Relaxed point defects in Pt3Sn5Pb4O24 (P2)

Each is one defect in a periodic cell, named by the atoms that it adds and removes. Nearby atoms may have rearranged, and its site needn't be the most stable one. Unless it was free, the lattice is the bulk crystal's, which may come from another functional.

One interstitial Pt atom (O48Pb8Pt7Sn10, charge +4), loosely relaxed in r2SCAN:
73
Lattice="0.0036 0 9.5597 9.5604 0 0.0035 0 9.7822 0" pbc="T T T"
Pb 4.808 6.534 0.005
Sn 4.823 9.757 0.027
O 8.939 1.587 0.999
O 8.777 8.239 1.04
O 4.05 1.865 1.054
O 3.981 4.627 1.139
O 8.727 4.85 1.054
O 3.966 8.201 1.068
O 1.571 9.638 1.188
O 6.439 3.314 1.295
O 1.502 3.375 1.391
O 1.631 6.463 1.424
O 6.452 6.458 1.378
O 6.328 9.767 1.447
Pb 2.109 1.55 2.297
Pt 4.782 3.23 2.387
Pt 2.307 4.888 2.426
Pt 7.255 4.885 2.352
Sn 2.374 8.129 2.401
Sn 7.189 8.128 2.379
Pb 7.455 1.551 2.479
O 3.232 9.767 3.336
O 8.053 3.376 3.396
O 3.124 6.459 3.392
O 7.929 6.46 3.356
O 3.121 3.315 3.484
O 5.579 4.629 3.638
O 7.991 9.639 3.591
O 5.512 1.864 3.721
O 0.836 4.853 3.726
O 0.783 8.236 3.74
O 5.596 8.2 3.711
O 0.625 1.584 3.777
Sn 0.015 3.288 4.812
Pb 4.755 6.534 4.779
Pb 9.56 6.526 4.821
Pt 0.013 9.744 4.806
Sn 4.739 9.756 4.754
Sn 4.738 3.255 5.178
O 3.972 1.55 5.806
O 8.912 1.591 5.806
O 3.934 8.211 5.836
O 8.72 4.816 5.859
O 3.918 4.899 5.92
O 8.806 8.244 5.856
O 1.587 9.671 6.032
O 1.625 3.38 6.089
O 6.473 6.457 6.079
O 6.343 9.749 6.078
O 6.417 3.308 6.227
O 1.625 6.502 6.259
Pb 2.242 1.574 7.134
Sn 7.16 8.152 7.118
Pb 7.324 1.574 7.201
Pt 2.357 4.905 7.188
Pt 7.208 4.904 7.152
Sn 2.407 8.152 7.222
O 3.132 3.309 8.126
O 7.952 6.502 8.07
O 7.939 3.381 8.251
O 3.095 6.457 8.26
O 7.979 9.673 8.307
O 3.224 9.751 8.261
O 5.649 4.902 8.422
O 5.596 1.548 8.533
O 0.655 1.59 8.529
O 0.844 4.821 8.479
O 0.76 8.243 8.484
O 5.636 8.21 8.506
Sn 4.826 3.254 9.151
Sn 9.555 3.288 9.524
Pb 0.003 6.528 9.522
Pt 9.553 9.745 9.531

One interstitial Pt atom (O48Pb8Pt7Sn10, charge +2), loosely relaxed in r2SCAN:
73
Lattice="0.0036 0 9.5597 9.5604 0 0.0035 0 9.7822 0" pbc="T T T"
Sn 9.254 3.176 0.03
Pt 9.517 9.754 0.013
Pb 4.728 6.576 0.059
O 3.753 1.927 0.78
O 8.759 1.519 1.039
O 3.858 8.3 0.992
O 8.714 4.838 1.054
O 4.059 4.857 1.135
O 8.83 8.216 1.105
O 1.529 9.78 1.309
O 6.541 3.331 1.375
O 1.653 6.456 1.419
O 6.449 6.509 1.395
O 6.234 9.77 1.418
O 1.399 3.353 1.638
Pt 7.205 4.916 2.405
Sn 2.304 8.171 2.355
Sn 7.183 8.175 2.358
Pb 7.212 1.605 2.532
Pt 2.419 4.916 2.465
Pb 2.414 1.589 2.582
O 3.202 6.55 3.313
O 8.03 3.394 3.42
O 7.917 6.511 3.365
O 3.27 9.663 3.405
O 3.213 3.378 3.483
O 8.013 9.692 3.514
O 5.686 4.824 3.719
O 0.695 1.596 3.798
O 5.528 1.651 3.815
O 0.914 4.887 3.77
O 0.797 8.236 3.778
O 5.668 8.27 3.752
Pb 4.864 6.558 4.698
Sn 4.769 0 4.832
Sn 0.023 3.303 4.757
Sn 4.789 3.291 4.825
Pb 9.5 6.534 4.816
Pt 9.549 9.772 4.786
O 3.904 1.638 5.714
O 8.81 1.622 5.72
O 3.912 4.935 5.73
O 8.701 4.803 5.837
O 3.917 8.188 5.796
O 8.761 8.277 5.84
O 1.533 9.695 6.041
O 1.591 3.383 6.106
O 6.503 6.517 6.125
O 6.326 3.346 6.177
O 6.297 9.713 6.202
O 1.482 6.496 6.321
Pb 2.236 1.608 7.122
Pt 2.465 4.93 7.06
Pt 7.174 4.919 7.123
Pb 7.252 1.588 7.153
Sn 7.189 8.139 7.198
Sn 2.373 8.155 7.151
O 3.537 3.421 7.869
O 3.174 6.499 8.106
O 8.059 6.461 8.056
O 3.23 9.756 8.144
O 7.832 3.393 8.211
O 7.952 9.666 8.339
O 0.393 1.538 8.401
O 5.704 4.987 8.472
O 5.628 8.21 8.547
O 1.088 4.617 8.623
O 0.811 8.249 8.553
O 5.656 1.643 8.651
Sn 4.767 0.033 9.516
Pt 2.398 3.246 9.488
Sn 5.144 3.386 9.523
Pb 0.045 6.496 9.554

One interstitial Pt atom (O48Pb8Pt7Sn10, charge +3, atomic moments summing to 0.9 μB), loosely relaxed in r2SCAN:
73
Lattice="0.0036 0 9.5597 9.5604 0 0.0035 0 9.7822 0" pbc="T T T"
Pb 4.802 6.53 0.007
Sn 4.821 9.758 0.023
O 8.967 1.58 1.018
O 4.059 1.854 1.041
O 3.979 4.622 1.139
O 8.733 4.848 1.072
O 3.968 8.198 1.071
O 8.791 8.238 1.053
O 1.579 9.622 1.173
O 6.444 3.322 1.289
O 1.509 3.384 1.37
O 1.642 6.457 1.413
O 6.464 6.461 1.37
O 6.339 9.766 1.427
Pb 2.101 1.547 2.285
Pt 4.777 3.232 2.387
Pt 2.312 4.885 2.424
Pt 7.248 4.888 2.357
Sn 2.373 8.127 2.404
Sn 7.189 8.134 2.376
Pb 7.464 1.551 2.487
O 3.225 9.761 3.346
O 8.04 3.388 3.42
O 3.103 6.458 3.396
O 7.918 6.462 3.366
O 3.111 3.32 3.495
O 5.575 4.634 3.631
O 7.986 9.634 3.604
O 5.503 1.873 3.724
O 0.827 4.854 3.711
O 0.766 8.239 3.725
O 5.595 8.221 3.699
O 0.596 1.587 3.756
Sn 0.018 3.29 4.809
Pb 4.772 6.53 4.768
Pb 9.557 6.527 4.822
Pt 0.016 9.747 4.805
Sn 4.736 9.759 4.759
Sn 4.737 3.263 5.183
O 3.98 1.553 5.82
O 8.939 1.592 5.825
O 3.943 8.209 5.847
O 8.744 4.814 5.883
O 3.927 4.899 5.949
O 8.827 8.249 5.874
O 1.6 9.672 6.017
O 1.639 3.381 6.072
O 6.504 6.46 6.083
O 6.352 9.747 6.073
O 6.437 3.315 6.212
O 1.634 6.498 6.245
Pb 2.237 1.573 7.138
Sn 7.164 8.153 7.123
Pb 7.331 1.574 7.199
Pt 2.353 4.901 7.189
Pt 7.215 4.904 7.157
Sn 2.405 8.15 7.216
O 3.113 3.311 8.143
O 7.947 6.501 8.088
O 7.923 3.378 8.274
O 3.069 6.455 8.27
O 3.216 9.745 8.263
O 7.969 9.672 8.318
O 5.639 4.902 8.406
O 5.59 1.547 8.511
O 0.63 1.588 8.513
O 0.82 4.814 8.46
O 0.744 8.245 8.465
O 5.625 8.208 8.495
Sn 4.827 3.252 9.147
Sn 9.549 3.287 9.529
Pb 0.008 6.523 9.521
Pt 9.553 9.742 9.532

One interstitial Sn atom (O48Pb8Pt6Sn11, charge +4), loosely relaxed in r2SCAN:
73
Lattice="0.0036 0 9.5597 9.5604 0 0.0035 0 9.7822 0" pbc="T T T"
Pb 4.77 6.536 0.013
Sn 4.817 9.774 0.007
O 8.957 1.593 0.999
O 4.061 1.845 0.984
O 8.712 4.861 1.049
O 8.761 8.247 1.022
O 3.977 4.661 1.093
O 3.967 8.222 1.067
O 1.563 9.624 1.172
O 6.448 3.317 1.275
O 6.329 0.014 1.44
O 1.498 3.386 1.378
O 1.627 6.479 1.423
O 6.433 6.463 1.375
Pb 2.069 1.546 2.259
Sn 4.779 3.196 2.372
Pt 2.319 4.901 2.405
Pt 7.238 4.9 2.355
Sn 2.387 8.138 2.407
Sn 7.168 8.137 2.355
Pb 7.491 1.548 2.489
O 3.226 0.016 3.32
O 7.928 6.478 3.339
O 8.046 3.386 3.391
O 3.14 6.463 3.373
O 3.112 3.318 3.48
O 7.993 9.627 3.581
O 5.575 4.659 3.666
O 0.843 4.869 3.709
O 0.791 8.243 3.737
O 5.589 8.219 3.695
O 0.605 1.592 3.751
O 5.499 1.845 3.77
Sn 4.743 9.776 4.75
Sn 0.03 3.304 4.792
Pb 4.78 6.537 4.759
Pb 9.55 6.536 4.81
Pt 0.013 9.749 4.794
Sn 4.71 3.267 5.218
O 3.957 1.552 5.828
O 8.908 1.605 5.781
O 8.713 4.821 5.835
O 3.924 8.214 5.805
O 8.804 8.255 5.846
O 3.901 4.928 5.919
O 1.578 9.681 6.023
O 1.615 3.387 6.089
O 6.479 6.473 6.077
O 6.34 9.746 6.077
O 6.389 3.32 6.253
O 1.606 6.511 6.253
Pb 2.229 1.578 7.135
Pt 7.214 4.918 7.142
Sn 7.155 8.159 7.12
Pb 7.333 1.578 7.176
Pt 2.344 4.919 7.182
Sn 2.404 8.16 7.202
O 7.975 6.512 8.047
O 3.13 3.319 8.106
O 7.94 3.386 8.233
O 3.085 6.475 8.241
O 3.219 9.748 8.242
O 7.978 9.683 8.295
O 5.663 4.935 8.413
O 5.607 1.545 8.488
O 0.645 1.601 8.523
O 0.841 4.831 8.483
O 0.753 8.25 8.469
O 5.637 8.206 8.516
Sn 4.849 3.263 9.079
Sn 9.536 3.304 9.517
Pb 0.003 6.538 9.519
Pt 9.548 9.748 9.517

One interstitial Sn atom (O48Pb8Pt6Sn11, charge +2), loosely relaxed in r2SCAN:
73
Lattice="0.0036 0 9.5597 9.5604 0 0.0035 0 9.7822 0" pbc="T T T"
Pb 9.558 6.488 0.025
Sn 4.775 3.281 0.071
Sn 4.783 9.778 0.095
O 8.596 1.601 0.696
O 8.551 8.267 0.748
O 3.878 1.645 0.912
O 8.59 4.747 0.853
O 3.902 5.002 1.119
O 3.937 7.952 1.11
O 6.48 6.473 1.355
O 1.388 3.339 1.519
O 6.24 3.347 1.528
O 1.29 9.743 1.489
O 6.21 9.708 1.564
O 1.328 6.476 1.684
Pt 7.287 4.851 2.327
Pb 2.325 1.633 2.404
Pb 7.237 1.636 2.379
Pt 2.276 4.854 2.437
Sn 4.789 6.463 2.414
Sn 2.206 8.193 2.378
Sn 7.36 8.203 2.386
O 8.239 6.478 3.074
O 3.319 3.35 3.246
O 3.366 9.69 3.188
O 8.168 3.345 3.263
O 8.285 9.75 3.275
O 3.067 6.474 3.402
O 5.653 7.99 3.634
O 5.681 4.987 3.651
O 5.684 1.642 3.872
O 0.968 4.748 3.909
O 1.009 8.268 4.021
O 0.973 1.6 4.093
Sn 4.782 3.283 4.713
Sn 4.779 9.766 4.684
Pt 9.543 0.013 4.809
Pb 0.007 6.489 4.75
Sn 9.527 3.231 4.867
Pb 4.549 6.515 5.409
O 8.495 1.577 5.486
O 8.519 8.214 5.531
O 3.903 1.634 5.615
O 3.555 4.625 5.644
O 8.475 4.839 5.605
O 3.617 8.428 5.673
O 6.208 3.402 6.23
O 6.207 9.618 6.169
O 1.225 0.004 6.365
O 1.348 6.449 6.398
O 1.273 3.286 6.49
O 6.216 6.499 6.744
Pb 7.087 1.608 7.134
Sn 2.216 8.208 7.148
Pb 2.477 1.599 7.196
Pt 2.304 4.828 7.182
Pt 7.261 4.843 7.171
Sn 7.353 8.209 7.191
O 3.349 6.488 7.655
O 8.283 3.286 7.859
O 8.249 6.454 7.925
O 8.324 0.008 7.982
O 3.341 3.387 8.132
O 3.355 9.618 8.185
O 5.657 1.641 8.715
O 5.987 4.662 8.703
O 1.094 4.839 8.745
O 5.937 8.409 8.682
O 1.069 1.576 8.844
O 1.043 8.217 8.801
Pb 5.015 6.529 8.95
Pt 0.022 0.015 9.527
Sn 0.042 3.229 9.47

One interstitial Sn atom (O48Pb8Pt6Sn11, charge +3, atomic moments summing to 0.9 μB), loosely relaxed in r2SCAN:
73
Lattice="0.0036 0 9.5597 9.5604 0 0.0035 0 9.7822 0" pbc="T T T"
Pb 9.545 6.489 0.021
Sn 4.77 3.272 0.074
Sn 4.785 9.776 0.099
O 8.59 1.602 0.694
O 8.55 8.266 0.757
O 3.877 1.638 0.915
O 8.576 4.749 0.853
O 3.916 5.021 1.094
O 3.953 7.926 1.081
O 6.472 6.477 1.341
O 1.396 3.345 1.515
O 6.234 3.352 1.525
O 1.291 9.749 1.485
O 6.199 9.689 1.581
O 1.329 6.473 1.681
Pt 7.28 4.856 2.329
Pb 2.327 1.634 2.408
Pb 7.236 1.636 2.373
Pt 2.281 4.86 2.435
Sn 4.789 6.459 2.411
Sn 2.197 8.191 2.368
Sn 7.365 8.199 2.402
O 8.234 6.473 3.081
O 3.326 3.355 3.246
O 3.372 9.676 3.178
O 8.161 3.351 3.265
O 8.282 9.754 3.282
O 3.076 6.481 3.413
O 5.668 5.004 3.674
O 5.638 7.959 3.668
O 5.687 1.636 3.868
O 0.985 4.753 3.913
O 1.011 8.266 4.017
O 0.977 1.602 4.091
Sn 4.788 3.275 4.707
Sn 4.778 9.767 4.679
Pt 9.55 0.013 4.808
Pb 0.018 6.49 4.756
Sn 9.531 3.233 4.862
Pb 4.534 6.52 5.397
O 8.51 1.578 5.497
O 8.525 8.215 5.524
O 3.893 1.631 5.608
O 8.482 4.84 5.607
O 3.596 4.65 5.672
O 3.629 8.402 5.675
O 6.209 3.395 6.222
O 6.198 9.621 6.171
O 1.377 6.456 6.404
O 1.243 9.78 6.36
O 1.29 3.302 6.481
O 6.207 6.504 6.688
Pb 7.095 1.611 7.132
Pb 2.47 1.604 7.198
Pt 2.316 4.835 7.197
Pt 7.251 4.847 7.155
Sn 2.222 8.21 7.17
Sn 7.347 8.208 7.168
O 3.361 6.495 7.707
O 8.268 3.299 7.866
O 8.217 6.46 7.924
O 8.306 0 7.988
O 3.342 3.382 8.138
O 3.364 9.621 8.182
O 5.67 1.635 8.724
O 5.947 4.686 8.677
O 1.085 4.841 8.741
O 5.923 8.377 8.677
O 1.055 1.576 8.834
O 1.036 8.216 8.808
Pb 5.026 6.53 8.963
Pt 0.015 0.013 9.527
Sn 0.037 3.23 9.474

One interstitial Sn atom (O48Pb8Pt6Sn11, charge +1, atomic moments summing to 0.9 μB), loosely relaxed in r2SCAN:
73
Lattice="0.0036 0 9.5597 9.5604 0 0.0035 0 9.7822 0" pbc="T T T"
Pb 0 6.484 0.032
Sn 4.785 3.295 0.065
Sn 4.785 9.771 0.095
O 8.582 1.6 0.679
O 8.537 8.268 0.732
O 3.881 1.651 0.904
O 8.599 4.736 0.856
O 3.884 4.984 1.143
O 3.913 8.01 1.16
O 6.498 6.471 1.378
O 1.381 3.333 1.524
O 6.235 3.34 1.548
O 1.26 9.741 1.514
O 6.214 9.72 1.567
O 1.322 6.479 1.696
Pt 7.284 4.855 2.33
Pb 2.323 1.631 2.396
Pb 7.238 1.633 2.386
Pt 2.278 4.852 2.445
Sn 4.784 6.475 2.397
Sn 2.205 8.2 2.392
Sn 7.358 8.203 2.379
O 8.253 6.481 3.068
O 3.318 3.339 3.24
O 3.353 9.711 3.204
O 8.173 3.337 3.259
O 8.309 9.744 3.257
O 3.064 6.469 3.394
O 5.687 4.983 3.641
O 5.658 8.024 3.611
O 5.681 1.65 3.878
O 0.957 4.738 3.915
O 1.025 8.27 4.043
O 0.984 1.601 4.106
Sn 4.775 3.295 4.718
Pb 0.002 6.486 4.742
Sn 4.777 9.767 4.686
Pt 9.542 0.013 4.81
Sn 9.52 3.225 4.875
Pb 4.553 6.522 5.415
O 8.475 1.57 5.465
O 8.509 8.216 5.52
O 3.913 1.638 5.625
O 3.522 4.611 5.627
O 8.467 4.838 5.585
O 3.597 8.469 5.68
O 6.211 3.398 6.233
O 6.217 9.621 6.154
O 1.203 0.005 6.382
O 1.311 6.443 6.396
O 1.257 3.263 6.498
O 6.266 6.495 6.728
Pb 7.084 1.597 7.139
Sn 2.21 8.203 7.143
Pb 2.482 1.593 7.199
Pt 2.287 4.825 7.169
Pt 7.28 4.831 7.173
Sn 7.356 8.205 7.195
O 3.302 6.491 7.624
O 8.306 3.265 7.842
O 8.272 6.447 7.926
O 8.358 0.007 7.958
O 3.347 3.393 8.118
O 3.345 9.619 8.195
O 5.649 1.64 8.71
O 6.042 4.619 8.716
O 5.969 8.463 8.669
O 1.097 4.837 8.753
O 1.052 8.217 8.813
O 1.085 1.57 8.866
Pb 5.014 6.524 8.928
Pt 0.022 0.012 9.528
Sn 0.045 3.224 9.464

O in place of one Pb atom (O49Pb7Pt6Sn10, charge -2, atomic moments summing to 1.8 μB), loosely relaxed in r2SCAN:
72
Lattice="0.0036 0 9.5597 9.5604 0 0.0035 0 9.7822 0" pbc="T T T"
Pt 9.552 0.024 0.006
Sn 9.542 3.295 0.01
Sn 4.761 9.685 0.023
Sn 4.645 3.286 0.132
O 8.594 1.629 0.774
O 8.574 8.258 0.837
O 3.812 1.596 0.886
O 3.608 4.845 0.919
O 8.514 4.851 0.896
O 3.739 8.262 0.915
O 6.196 3.389 1.494
O 1.273 9.728 1.535
O 6.177 9.751 1.545
O 1.367 3.356 1.564
O 6.216 6.453 1.637
O 1.394 6.464 1.653
Sn 2.409 8.146 2.332
Sn 7.131 8.124 2.342
Pb 2.337 1.599 2.402
Pb 7.194 1.627 2.417
Pt 2.377 4.874 2.414
Pt 7.169 4.918 2.4
O 8.131 6.492 3.194
O 3.339 3.336 3.282
O 8.168 3.33 3.255
O 3.196 6.462 3.317
O 8.169 9.69 3.321
O 3.314 9.722 3.358
O 5.657 1.668 3.908
O 0.987 4.786 3.868
O 5.782 4.839 3.862
O 0.978 8.249 3.893
O 5.746 8.232 3.872
O 0.917 1.589 3.994
Pb 0.036 6.517 4.748
Sn 4.774 0.014 4.785
Sn 9.546 3.237 4.802
Sn 4.773 3.299 4.788
Pb 4.787 6.53 4.778
Pt 9.555 9.759 4.79
O 8.609 1.585 5.6
O 8.602 8.226 5.648
O 3.888 1.667 5.665
O 3.785 4.846 5.729
O 8.576 4.826 5.663
O 3.821 8.222 5.705
O 1.395 9.682 6.244
O 6.247 9.747 6.203
O 1.389 3.317 6.31
O 6.241 3.357 6.26
O 6.353 6.505 6.253
O 1.439 6.482 6.357
Pt 7.223 4.901 7.105
Pb 2.352 1.616 7.164
Pb 7.142 1.623 7.236
Pt 2.376 4.91 7.183
Sn 2.43 8.111 7.23
Sn 7.197 8.173 7.193
O 8.178 6.484 7.908
O 8.165 3.368 8.017
O 3.257 6.451 8.029
O 3.37 9.737 8.045
O 8.306 9.768 8.01
O 3.339 3.375 8.085
O 0.998 4.829 8.646
O 5.8 4.843 8.557
O 5.92 8.413 8.643
O 0.975 8.274 8.724
O 0.951 1.632 8.807
O 5.634 1.709 8.766
O 5.455 6.009 9.056
Pb 0.019 6.53 9.556

O in place of one Pb atom (O49Pb7Pt6Sn10, charge -1, atomic moments summing to 0.9 μB), loosely relaxed in r2SCAN:
72
Lattice="0.0036 0 9.5597 9.5604 0 0.0035 0 9.7822 0" pbc="T T T"
Sn 4.736 9.705 0.014
Sn 4.615 3.312 0.116
O 8.588 1.616 0.757
O 8.545 8.241 0.805
O 3.814 1.611 0.895
O 8.518 4.826 0.865
O 3.723 8.269 0.899
O 3.684 4.867 1.034
O 6.19 3.349 1.468
O 6.217 6.348 1.484
O 1.259 9.715 1.543
O 6.178 9.728 1.523
O 1.367 3.345 1.556
O 1.38 6.444 1.664
Pt 7.161 4.868 2.34
Sn 2.411 8.134 2.333
Sn 7.159 8.142 2.329
Pb 2.329 1.585 2.404
Pb 7.185 1.614 2.401
Pt 2.354 4.862 2.429
O 8.082 6.482 3.129
O 8.142 3.345 3.242
O 3.293 3.33 3.323
O 3.201 6.464 3.317
O 8.167 9.697 3.312
O 3.311 9.705 3.361
O 5.766 4.823 3.823
O 5.732 8.18 3.807
O 5.661 1.661 3.901
O 0.971 4.801 3.896
O 0.957 8.242 3.889
O 0.91 1.597 4.007
Sn 9.523 3.245 4.807
Sn 4.776 3.285 4.795
Pb 0.005 6.523 4.754
Pb 4.782 6.506 4.785
Sn 4.782 9.779 4.767
Pt 9.544 9.76 4.786
O 8.598 1.592 5.597
O 8.498 4.827 5.638
O 8.568 8.23 5.618
O 3.89 1.651 5.656
O 3.766 4.835 5.719
O 3.844 8.203 5.718
O 1.379 9.673 6.237
O 6.256 9.752 6.172
O 1.381 3.346 6.317
O 6.196 3.393 6.329
O 6.319 6.503 6.307
O 1.446 6.494 6.371
Pb 2.341 1.614 7.135
Pb 7.127 1.635 7.236
Pt 2.382 4.915 7.185
Pt 7.234 4.928 7.164
Sn 2.435 8.113 7.231
Sn 7.187 8.19 7.192
O 8.236 6.51 7.874
O 8.2 3.372 8.005
O 3.299 6.397 8.031
O 3.35 9.747 8.034
O 8.295 9.772 8.005
O 3.344 3.381 8.068
O 5.848 8.425 8.588
O 1.033 4.827 8.66
O 5.888 4.985 8.725
O 0.995 8.26 8.734
O 0.968 1.61 8.808
O 5.618 1.727 8.761
O 5.785 6.184 9.32
Pt 9.555 0.013 9.558
Sn 0.006 3.273 9.555
Pb 0.031 6.525 9.551

O in place of one Pb atom (O49Pb7Pt6Sn10, charge +1, atomic moments summing to 2.6 μB), loosely relaxed in r2SCAN:
72
Lattice="0.0036 0 9.5597 9.5604 0 0.0035 0 9.7822 0" pbc="T T T"
O 9.538 6.879 0.815
O 3.966 1.632 0.926
O 8.826 1.589 0.906
O 8.425 4.754 0.979
O 3.802 4.85 0.969
O 3.896 8.223 0.989
O 9.017 8.098 1.109
O 1.557 9.755 1.292
O 1.458 3.412 1.405
O 1.545 6.599 1.391
O 6.376 9.624 1.358
O 6.214 3.325 1.48
O 6.343 6.47 1.471
Pb 7.225 1.587 2.346
Pb 2.376 1.678 2.36
Pt 7.15 4.848 2.373
Pt 2.319 4.945 2.356
Sn 2.41 8.223 2.41
Sn 7.138 8.086 2.468
O 8.032 3.336 3.342
O 3.24 3.429 3.317
O 7.996 6.422 3.294
O 3.161 6.519 3.298
O 8.093 9.669 3.388
O 3.302 9.773 3.368
O 0.876 4.838 3.744
O 0.788 1.609 3.812
O 5.658 1.626 3.841
O 5.709 4.857 3.761
O 0.85 8.24 3.773
O 5.642 8.2 3.819
Sn 4.805 3.282 4.744
Pt 0.009 9.775 4.748
Sn 4.8 0.012 4.811
Sn 9.548 3.269 4.761
Pb 0.004 6.51 4.796
Pb 4.721 6.508 4.824
O 8.762 1.595 5.681
O 3.941 1.668 5.676
O 3.837 8.232 5.749
O 3.839 4.806 5.788
O 8.609 4.819 5.763
O 8.739 8.253 5.755
O 1.493 9.727 6.085
O 6.293 3.349 6.199
O 1.479 3.362 6.206
O 1.594 6.452 6.231
O 6.387 6.501 6.199
O 6.293 9.681 6.237
Pb 2.367 1.614 7.13
Pb 7.209 1.62 7.169
Pt 2.366 4.869 7.187
Pt 7.169 4.912 7.15
Sn 2.349 8.147 7.168
Sn 7.26 8.11 7.216
O 3.234 6.481 8.04
O 3.245 3.33 8.135
O 8.056 3.395 8.125
O 8.03 6.381 8.073
O 3.309 9.712 8.12
O 8.087 9.709 8.258
O 5.701 4.831 8.538
O 0.98 4.878 8.513
O 0.8 8.299 8.483
O 0.759 1.616 8.57
O 5.707 8.18 8.573
O 5.663 1.644 8.655
Sn 0.013 3.343 9.506
Sn 4.767 3.28 9.544
Pt 0.089 9.754 9.505
Sn 4.811 9.77 9.536
Pb 4.767 6.511 9.552

O in place of one Pb atom (O49Pb7Pt6Sn10, charge -3, atomic moments summing to 0.9 μB), loosely relaxed in r2SCAN:
72
Lattice="0.0036 0 9.5597 9.5604 0 0.0035 0 9.7822 0" pbc="T T T"
Pt 9.558 0.023 0.005
Sn 9.547 3.286 0.022
Sn 4.753 9.726 0.031
Sn 4.638 3.364 0.161
O 8.636 1.622 0.818
O 3.865 1.62 0.939
O 8.613 8.261 0.861
O 8.608 4.841 0.972
O 3.805 8.295 0.993
O 3.795 4.87 1.1
O 6.297 3.366 1.427
O 1.45 3.341 1.485
O 6.355 6.435 1.474
O 1.327 9.721 1.494
O 6.227 9.761 1.498
O 1.431 6.457 1.622
Sn 2.415 8.134 2.346
Sn 7.114 8.104 2.303
Pb 2.347 1.593 2.41
Pb 7.202 1.62 2.431
Pt 2.364 4.856 2.436
Pt 7.18 4.906 2.389
O 8.088 3.314 3.343
O 8.036 6.5 3.271
O 3.256 3.323 3.387
O 3.142 6.471 3.387
O 3.256 9.715 3.434
O 8.107 9.672 3.376
O 0.9 4.785 3.837
O 5.726 4.828 3.8
O 0.909 8.245 3.838
O 5.684 8.225 3.803
O 0.812 1.585 3.895
O 5.594 1.66 3.854
Pb 0.017 6.509 4.739
Sn 4.781 0.006 4.789
Sn 9.537 3.235 4.809
Sn 4.771 3.291 4.799
Pb 4.792 6.519 4.762
Pt 9.546 9.755 4.793
O 8.676 1.582 5.685
O 3.957 1.651 5.734
O 8.646 4.818 5.735
O 8.67 8.22 5.727
O 3.862 4.851 5.81
O 3.893 8.211 5.777
O 6.31 9.74 6.14
O 1.485 3.304 6.212
O 6.306 3.341 6.194
O 6.432 6.492 6.171
O 1.447 9.693 6.189
O 1.506 6.494 6.269
Pt 7.227 4.882 7.115
Pb 2.365 1.627 7.174
Pt 2.359 4.913 7.175
Sn 2.417 8.117 7.219
Sn 7.182 8.16 7.2
Pb 7.126 1.612 7.253
O 8.123 6.476 7.97
O 8.271 9.763 8.047
O 3.276 3.388 8.137
O 8.116 3.355 8.08
O 3.077 6.454 8.147
O 3.311 9.741 8.097
O 5.819 4.849 8.545
O 0.91 4.815 8.563
O 5.859 8.473 8.587
O 5.575 1.75 8.726
O 5.296 6.078 8.728
O 0.941 8.279 8.687
O 0.917 1.633 8.763
Pb 0.034 6.527 9.554

O in place of one Pt atom (O49Pb8Pt5Sn10, charge -2), loosely relaxed in r2SCAN:
72
Lattice="0.0036 0 9.5597 9.5604 0 0.0035 0 9.7822 0" pbc="T T T"
Pt 0.013 0.051 0.007
Pb 0.035 6.565 0.043
Sn 4.802 9.752 0.007
O 8.634 8.307 0.944
O 4.021 1.608 0.959
O 8.814 1.671 0.955
O 1.803 3.289 1.035
O 8.665 4.808 1.012
O 3.938 8.198 1.018
O 3.803 4.646 1.093
O 2.342 4.593 1.304
O 1.541 0.069 1.362
O 6.293 3.345 1.393
O 6.295 9.723 1.429
O 6.339 6.482 1.452
O 1.464 6.76 1.454
Pb 7.197 1.634 2.407
Pt 7.16 4.881 2.379
Sn 2.385 8.195 2.405
Sn 7.208 8.155 2.414
Pb 2.449 1.703 2.507
O 7.997 6.475 3.27
O 7.996 3.361 3.372
O 3.311 9.729 3.418
O 3.064 6.712 3.544
O 8.052 9.735 3.466
O 3.217 3.225 3.599
O 0.757 8.32 3.724
O 0.707 1.635 3.819
O 0.856 4.749 3.788
O 5.681 4.831 3.754
O 5.721 8.218 3.812
O 5.675 1.612 3.912
Pb 0.16 6.466 4.637
Pb 4.698 6.511 4.741
Pt 9.547 0.009 4.783
Sn 4.778 3.263 4.8
Sn 9.533 3.318 4.817
Sn 4.81 9.756 4.817
O 8.784 8.182 5.743
O 8.814 1.628 5.765
O 8.614 4.871 5.831
O 4.085 1.594 5.865
O 3.939 4.825 5.892
O 3.968 8.244 5.914
O 1.534 9.727 6.072
O 1.512 3.362 6.246
O 6.337 3.357 6.168
O 6.355 6.503 6.225
O 6.371 9.681 6.171
O 1.576 6.489 6.302
Pb 7.198 1.615 7.138
Pb 2.385 1.622 7.15
Pt 2.399 4.887 7.192
Pt 7.157 4.904 7.162
Sn 7.261 8.126 7.157
Sn 2.361 8.169 7.179
O 7.991 3.358 8.142
O 7.985 6.471 8.132
O 3.267 3.334 8.154
O 3.144 6.494 8.181
O 3.247 9.713 8.213
O 8.086 9.736 8.22
O 0.857 4.863 8.487
O 0.784 8.307 8.501
O 0.77 1.624 8.577
O 5.645 1.59 8.596
O 5.655 4.821 8.56
O 5.716 8.209 8.561
Sn 4.814 3.205 9.513
Sn 9.532 3.312 9.475
Pb 4.781 6.51 9.547
